Relaxed structures: RuAl(110) on Zr-ended Zr2SnC(0001) (211 MAX structure)

The metal film is strained to fit the substrate, and the learned potential PET-MAD placed it. DFT then relaxed the substrate's upper half and the film's two nearest planes, with the rest of the film rigid.

The substrate's slab alone (10 C, 10 Sn and 20 Zr atoms), relaxed in r2SCAN+rVV10:
40
Lattice="-5.0483 2.9146 0 -1.6828 -8.7439 0 0 0 32.3034" pbc="T T F"
Sn -5.049 -6.799 5.5
Sn -1.683 -6.799 5.5
Sn -3.366 -3.885 5.5
Sn -5.049 -0.97 5.5
Sn -1.683 -0.97 5.5
Zr -5.048 -4.858 8.073
Zr -1.683 -4.858 8.073
Zr -3.365 -1.943 8.073
Zr -5.048 0.971 8.073
Zr -1.683 0.971 8.073
C -3.366 -5.829 9.316
C -5.048 -2.914 9.316
C -1.683 -2.914 9.316
C -3.366 0 9.316
C 0 0 9.316
Zr -1.683 -6.801 10.563
Zr -3.366 -3.886 10.563
Zr -5.048 -0.971 10.563
Zr -1.683 -0.971 10.563
Zr -3.366 1.943 10.563
Sn -5.048 -4.858 12.969
Sn -1.683 -4.858 12.969
Sn -3.366 -1.943 12.969
Sn -5.048 0.972 12.969
Sn -1.683 0.972 12.969
Zr -1.684 -6.805 15.391
Zr -3.367 -3.89 15.391
Zr -5.05 -0.976 15.391
Zr -1.684 -0.976 15.391
Zr -3.367 1.939 15.391
C -3.367 -5.834 16.645
C -5.05 -2.919 16.645
C -1.684 -2.919 16.645
C -3.367 -0.004 16.645
C -0.002 -0.004 16.645
Zr -5.05 -4.862 17.868
Zr -1.684 -4.862 17.868
Zr -3.367 -1.947 17.868
Zr -5.05 0.967 17.868
Zr -1.684 0.967 17.868

The strained film alone (16 Al and 16 Ru atoms), relaxed in r2SCAN+rVV10:
32
Lattice="-5.0483 2.9146 0 -1.6828 -8.7439 0 0 0 32.3034" pbc="T T F"
Al -3.492 -5.296 20.161
Ru -1.178 -4.203 20.154
Al -6.016 -3.839 20.161
Ru -3.702 -2.746 20.154
Al -1.388 -1.653 20.161
Al -3.912 -0.196 20.161
Ru -1.599 0.897 20.154
Ru -4.123 2.355 20.154
Ru -2.23 -6.026 22.275
Ru -4.754 -4.568 22.275
Al -2.441 -3.475 22.271
Al -4.965 -2.018 22.271
Ru -2.651 -0.925 22.275
Al -0.337 0.168 22.271
Ru -5.175 0.532 22.275
Al -2.861 1.625 22.271
Al -3.492 -5.297 24.375
Ru -1.178 -4.204 24.375
Al -6.016 -3.84 24.375
Ru -3.703 -2.747 24.375
Al -1.389 -1.654 24.375
Al -3.913 -0.196 24.375
Ru -1.599 0.897 24.375
Ru -4.123 2.354 24.375
Ru -2.23 -6.026 26.481
Ru -4.754 -4.568 26.481
Al -2.441 -3.475 26.48
Al -4.965 -2.018 26.48
Ru -2.651 -0.925 26.481
Al -0.337 0.168 26.48
Ru -5.175 0.532 26.481
Al -2.861 1.625 26.48
